Relaxed point defects in ZnCu2In2S5 (C2221)

Each is one defect in a periodic cell, named by the atoms that it adds and removes. Nearby atoms may have rearranged, and its site needn't be the most stable one. Unless it was free, the lattice is the bulk crystal's, which may come from another functional.

In in place of one Zn atom (Cu16In17S40Zn7, charge +1), relaxed in r2SCAN:
80
Lattice="-10.9991 0 0 -5.4995 0 10.9737 -2.7498 13.8332 -5.4869" pbc="T T T"
In -13.746 12.441 -4.118
In -8.247 12.465 -4.117
S -9.539 8.227 -2.666
S -4.285 13.823 -2.746
S -4.121 8.32 -2.603
S -12.372 11.039 -2.587
S -6.893 11.049 -2.579
In -8.242 4.179 -1.368
Cu -8.256 9.64 -1.369
Cu -10.999 12.446 -1.372
Cu -5.504 12.441 -1.373
In -2.783 4.128 -1.313
Zn -10.948 6.935 -1.314
Zn -5.552 6.899 -1.334
Cu -13.725 9.668 -1.336
S -15.126 11.047 -0.154
S -9.63 11.038 -0.161
S -12.442 8.233 -0.075
S -6.965 8.248 -0.062
S -6.716 13.831 0.001
S -9.679 5.582 0.092
S -4.204 5.604 0.073
S -6.865 2.794 0.158
S -1.358 2.774 0.173
Cu -8.247 1.393 1.358
Cu -2.753 1.392 1.38
Cu -11 4.198 1.368
Cu -5.498 4.203 1.369
Zn -13.746 6.917 1.367
Zn -8.244 6.917 1.379
In -10.995 9.648 1.37
In -5.494 9.645 1.368
In -13.74 12.434 1.375
In -8.254 12.435 1.363
S -9.641 2.777 2.566
S -4.13 2.797 2.582
S -7.037 0.007 2.744
S -12.311 5.584 2.654
S -6.79 5.602 2.67
S -15.278 13.831 2.736
S -15.03 8.248 2.805
S -9.55 8.234 2.818
S -12.365 11.035 2.899
S -6.864 11.048 2.888
In -11.003 1.381 4.115
In -5.49 1.388 4.113
In -8.213 4.126 4.053
In -13.751 4.18 4.109
Zn -11.038 6.933 4.063
Zn -5.443 6.898 4.077
Cu -13.735 9.638 4.111
Cu -8.263 9.672 4.067
Cu -16.488 12.441 4.109
Cu -10.995 12.445 4.106
S -6.873 8.322 5.343
S -9.62 11.041 5.323
S -15.099 11.051 5.317
S -12.452 8.226 5.409
S -9.466 0 5.488
S -9.765 5.508 5.483
S -17.709 13.824 5.482
S -12.381 2.785 5.637
S -6.867 2.793 5.644
S -15.194 5.596 5.559
Cu -5.465 4.17 6.844
In -11.056 9.699 6.823
Cu -13.748 1.389 6.855
Cu -8.249 1.398 6.853
Cu -11.031 4.164 6.877
Zn -13.745 6.909 6.859
In -8.245 6.912 6.857
In -16.432 9.698 6.889
S -15.113 2.786 8.078
S -9.627 2.792 8.072
S -7.031 0.001 8.222
S -6.727 5.513 8.238
S -12.298 5.595 8.158
In -11.005 1.386 9.6
In -5.493 1.381 9.597
S -9.458 0.005 10.967

Cu in place of one Zn atom (Cu37In36S90Zn17, charge -1), relaxed in r2SCAN:
180
Lattice="-8.2493 -13.8332 0 8.2493 -13.8332 0 0 0 16.4606" pbc="T T T"
S -6.723 -13.84 0.003
S -1.22 -13.829 0.005
S 1.301 -22.068 0.073
S -1.446 -8.209 0.104
S 4.045 -8.23 0.074
S -1.374 -24.863 0.153
S -4.131 -11.038 0.156
S 1.373 -11.015 0.157
In -5.536 -18.079 1.337
Cu 0 -23.462 1.372
Zn -2.76 -20.747 1.375
Zn 2.76 -20.747 1.368
In 5.537 -18.078 1.406
In 0 -18.033 1.372
In -2.757 -15.239 1.367
In 2.758 -15.24 1.375
Cu -5.504 -12.438 1.373
Cu -0.001 -12.419 1.371
Cu 5.503 -12.438 1.368
Cu -2.747 -9.619 1.35
Cu 2.747 -9.62 1.396
Cu -0.001 -6.915 1.372
In 0.001 -1.428 1.371
S 1.374 -24.863 2.59
S -1.374 -11.016 2.587
S 4.131 -11.039 2.587
S 1.446 -8.208 2.64
S -1.301 -22.067 2.671
S -4.275 -13.83 2.748
S 1.221 -13.83 2.738
S 6.724 -13.839 2.739
S -4.046 -8.23 2.67
S -4.054 -19.429 2.817
S 1.449 -19.434 2.818
S -1.269 -5.626 2.814
S -1.373 -16.633 2.898
S 4.127 -16.637 2.894
S 1.386 -2.812 2.895
In -0.001 -26.268 4.111
Zn -0.001 -20.751 4.116
Cu -2.752 -18.038 4.109
Cu 2.751 -18.035 4.113
Cu -5.499 -15.237 4.109
Cu 0.003 -15.23 4.111
Cu 5.5 -15.236 4.112
In -2.736 -12.416 4.107
In 2.743 -12.423 4.117
In -5.491 -9.626 4.11
In 0.035 -9.589 4.077
In 5.491 -9.634 4.115
Zn -2.721 -6.886 4.1
Zn 2.731 -6.947 4.089
Cu -0.011 -4.213 4.099
S -4.125 -16.638 5.331
S 1.375 -16.634 5.332
S -1.372 -2.802 5.331
S -1.452 -19.43 5.413
S 4.043 -19.431 5.416
S 1.296 -5.603 5.409
S -6.719 -13.837 5.486
S -1.22 -13.835 5.486
S 4.279 -13.833 5.485
S -1.374 -24.865 5.641
S 1.299 -22.069 5.563
S -4.126 -11.032 5.642
S 1.365 -11.031 5.639
S -1.449 -8.239 5.556
S 4.053 -8.235 5.566
In -5.506 -18.043 6.85
Zn -0.005 -6.923 6.85
Cu -0.002 -23.463 6.858
Zn -2.751 -20.753 6.857
Zn 2.751 -20.749 6.857
In 0.001 -18.032 6.857
In 5.501 -18.035 6.851
In -2.753 -15.235 6.853
In 2.751 -15.233 6.857
Cu -5.502 -12.433 6.854
Cu -0.004 -12.432 6.856
Cu 5.496 -12.432 6.857
Cu -2.748 -9.628 6.852
Cu 2.744 -9.631 6.852
In -0.004 -1.403 6.859
S 1.374 -24.863 8.074
S -1.378 -11.031 8.075
S 4.12 -11.031 8.074
S -1.299 -22.068 8.159
S -4.281 -13.832 8.229
S 1.217 -13.835 8.229
S 6.716 -13.831 8.232
S -4.049 -8.235 8.156
S 1.451 -8.234 8.158
S -4.045 -19.431 8.305
S 1.45 -19.432 8.306
S -1.299 -5.599 8.304
S -1.376 -16.635 8.384
S 4.125 -16.636 8.383
S 1.378 -2.803 8.384
In -0.002 -26.263 9.601
Zn 0.001 -20.749 9.603
Cu -2.75 -18.035 9.604
Cu 2.75 -18.035 9.602
Cu -5.498 -15.234 9.601
Cu -0.001 -15.234 9.602
Cu 5.498 -15.234 9.603
In -2.749 -12.432 9.603
In 2.746 -12.432 9.601
In -5.496 -9.636 9.602
In 0 -9.633 9.602
In 5.495 -9.636 9.602
Zn -2.75 -6.914 9.602
Zn 2.75 -6.914 9.602
Cu 0 -4.202 9.602
S -4.126 -16.635 10.822
S 1.376 -16.634 10.82
S -1.378 -2.803 10.821
S -1.451 -19.433 10.899
S 4.045 -19.432 10.899
S 1.298 -5.599 10.9
S 1.3 -22.069 11.045
S -6.719 -13.831 10.971
S -1.219 -13.835 10.975
S 4.278 -13.832 10.974
S -1.451 -8.234 11.046
S 4.048 -8.236 11.049
S -1.375 -24.864 11.131
S -4.121 -11.03 11.131
S 1.377 -11.03 11.13
Cu 0.001 -23.463 12.346
Zn 2.75 -20.753 12.347
Zn -2.752 -20.749 12.347
In -0.001 -18.032 12.348
In -2.752 -15.233 12.348
Cu -5.499 -12.432 12.345
Cu 0.001 -12.432 12.347
Cu 5.498 -12.434 12.348
In 0.003 -1.404 12.345
In -5.5 -18.036 12.354
In 5.506 -18.044 12.355
In 2.752 -15.235 12.352
Cu -2.744 -9.632 12.352
Cu 2.747 -9.628 12.353
Zn 0.004 -6.922 12.354
S 1.374 -24.865 13.563
S -1.299 -22.068 13.641
S -1.365 -11.031 13.566
S 4.126 -11.032 13.563
S -4.054 -8.235 13.637
S 1.448 -8.239 13.648
S -4.28 -13.831 13.718
S 1.22 -13.834 13.717
S 6.719 -13.836 13.717
S -4.042 -19.431 13.788
S 1.451 -19.431 13.792
S -1.296 -5.603 13.796
S -1.374 -16.634 13.873
S 4.125 -16.639 13.874
S 1.372 -2.802 13.873
In 0.002 -26.268 15.093
Zn 0.001 -20.751 15.09
Cu -2.751 -18.035 15.092
Cu 2.752 -18.039 15.096
Cu -5.498 -15.236 15.09
Cu -0.002 -15.23 15.092
Cu 5.5 -15.238 15.094
In -2.743 -12.423 15.087
In 2.736 -12.417 15.098
In -5.491 -9.634 15.089
In -0.035 -9.588 15.127
In 5.49 -9.626 15.095
Zn -2.73 -6.948 15.116
Zn 2.721 -6.886 15.105
Cu 0.013 -4.213 15.104
S -4.127 -16.637 16.31
S 1.373 -16.633 16.306
S -1.385 -2.812 16.309
S -1.449 -19.434 16.386
S 4.055 -19.429 16.386
S 1.269 -5.626 16.391
S 4.277 -13.83 16.455

One Cu vacancy (Cu35In36S90Zn18, charge -1), relaxed in r2SCAN:
179
Lattice="-8.2493 -13.8332 0 8.2493 -13.8332 0 0 0 16.4606" pbc="T T T"
S -6.713 -13.83 0.004
S -1.194 -13.824 0.026
S 1.303 -22.071 0.07
S -1.447 -8.241 0.07
S 4.056 -8.226 0.074
S -1.375 -24.866 0.158
S -4.11 -11.034 0.156
S 1.358 -11.039 0.181
In -2.72 -15.205 1.344
Cu 2.735 -9.636 1.341
Cu 0.001 -23.462 1.373
Zn -2.747 -20.747 1.373
Zn 2.749 -20.749 1.371
In -5.494 -18.03 1.372
In 0.003 -18.01 1.372
In 5.496 -18.03 1.373
In 2.724 -15.204 1.401
Cu -5.482 -12.436 1.376
Cu 5.484 -12.434 1.368
Cu -2.731 -9.642 1.404
Zn 0.001 -6.932 1.372
In 0.002 -1.398 1.372
S 1.378 -24.867 2.586
S -1.353 -11.041 2.564
S 4.113 -11.032 2.589
S -1.3 -22.069 2.674
S 1.198 -13.823 2.719
S 6.717 -13.83 2.741
S -4.053 -8.228 2.67
S 1.449 -8.239 2.674
S -4.049 -19.434 2.823
S 1.448 -19.43 2.815
S -4.267 -13.84 2.75
S -1.298 -5.599 2.816
S -1.38 -16.63 2.899
S 4.126 -16.636 2.894
S 1.374 -2.802 2.9
In 0.002 -26.265 4.112
Zn 0.002 -20.749 4.115
Cu -2.746 -18.034 4.113
Cu 2.751 -18.036 4.113
Cu -5.492 -15.233 4.112
Cu 0.033 -15.22 4.093
Cu 5.492 -15.228 4.113
In 2.707 -12.463 4.081
In -2.714 -12.401 4.072
In -0.027 -9.666 4.086
In -5.485 -9.644 4.116
In 5.488 -9.648 4.109
Zn -2.746 -6.921 4.116
Zn 2.743 -6.925 4.111
Cu -0.001 -4.204 4.116
S -4.123 -16.636 5.332
S 1.376 -16.637 5.334
S -1.378 -2.799 5.331
S -1.448 -19.432 5.417
S 4.049 -19.434 5.414
S 1.301 -5.598 5.415
S -6.718 -13.836 5.486
S -1.217 -13.834 5.475
S 4.276 -13.821 5.483
S -1.371 -24.865 5.642
S 1.305 -22.07 5.557
S -4.118 -11.045 5.639
S 1.383 -11.025 5.632
S -1.443 -8.234 5.558
S 4.052 -8.232 5.561
In -2.742 -15.221 6.845
In 2.752 -15.225 6.847
Cu 0.002 -12.43 6.841
Cu -2.747 -9.633 6.849
Cu 0.002 -23.462 6.857
Zn -2.749 -20.752 6.858
Zn 2.75 -20.753 6.858
In -5.497 -18.029 6.858
In 0.004 -18.029 6.861
In 5.5 -18.032 6.858
Cu -5.498 -12.435 6.856
Cu 5.496 -12.431 6.857
Cu 2.75 -9.629 6.853
Zn -0.001 -6.923 6.855
In -0.001 -1.399 6.857
S 1.374 -24.867 8.074
S -1.374 -11.035 8.072
S 4.121 -11.032 8.077
S -1.299 -22.07 8.158
S -4.279 -13.835 8.231
S 1.217 -13.832 8.226
S 6.717 -13.833 8.23
S -4.046 -8.237 8.154
S 1.451 -8.235 8.158
S -4.048 -19.433 8.306
S 1.452 -19.435 8.308
S -1.298 -5.599 8.304
S -1.378 -16.632 8.384
S 4.123 -16.633 8.381
S 1.374 -2.8 8.386
In 0 -26.268 9.602
Zn 0.001 -20.752 9.603
Cu -2.749 -18.035 9.602
Cu 2.752 -18.035 9.604
Cu -5.496 -15.234 9.603
Cu 0.002 -15.233 9.602
Cu 5.499 -15.234 9.603
In -2.745 -12.437 9.602
In 2.745 -12.437 9.603
In -5.494 -9.64 9.601
In 0.001 -9.642 9.603
In 5.496 -9.639 9.604
Zn -2.748 -6.919 9.602
Zn 2.749 -6.918 9.603
Cu 0.001 -4.203 9.603
S -4.12 -16.633 10.825
S 1.381 -16.632 10.822
S -1.372 -2.8 10.821
S -1.45 -19.435 10.898
S 4.05 -19.435 10.9
S 1.299 -5.599 10.902
S 1.301 -22.072 11.047
S -6.716 -13.833 10.975
S -1.215 -13.833 10.979
S 4.281 -13.835 10.974
S -1.449 -8.236 11.047
S -1.372 -24.867 11.131
S -4.119 -11.033 11.13
S 1.376 -11.035 11.134
S 4.047 -8.237 11.05
Cu -0.001 -23.462 12.35
Zn -2.75 -20.753 12.346
Zn 2.75 -20.754 12.346
In -5.496 -18.032 12.348
In 0.001 -18.029 12.345
In 5.499 -18.031 12.349
Cu -5.495 -12.432 12.348
Cu 5.498 -12.435 12.348
Zn 0.001 -6.923 12.35
In -2.749 -15.227 12.359
In 2.746 -15.222 12.361
Cu -0.001 -12.432 12.363
Cu -2.747 -9.63 12.352
Cu 2.748 -9.633 12.357
In 0.003 -1.4 12.35
S 1.373 -24.866 13.563
S -1.304 -22.07 13.648
S -1.38 -11.027 13.574
S 4.12 -11.045 13.567
S -4.05 -8.234 13.644
S 1.444 -8.234 13.646
S -4.273 -13.822 13.722
S 1.22 -13.835 13.731
S 6.72 -13.835 13.719
S -4.047 -19.434 13.792
S 1.452 -19.433 13.79
S -1.299 -5.599 13.791
S -1.372 -16.639 13.872
S 4.126 -16.637 13.874
S 1.38 -2.8 13.876
In 0.001 -26.266 15.094
Zn 0.001 -20.75 15.09
Cu -2.748 -18.037 15.093
Cu 2.75 -18.036 15.094
Cu -5.488 -15.229 15.092
Cu -0.027 -15.223 15.112
Cu 5.495 -15.233 15.092
In -2.704 -12.466 15.123
In 2.716 -12.401 15.133
In -5.486 -9.65 15.096
In 0.03 -9.667 15.119
In 5.487 -9.644 15.089
Zn -2.742 -6.928 15.094
Zn 2.746 -6.921 15.088
Cu 0.002 -4.204 15.091
S -4.122 -16.637 16.313
S 1.385 -16.63 16.307
S -1.373 -2.802 16.306
S -1.444 -19.43 16.391
S 4.052 -19.436 16.383
S 1.3 -5.599 16.391
S 4.271 -13.839 16.455
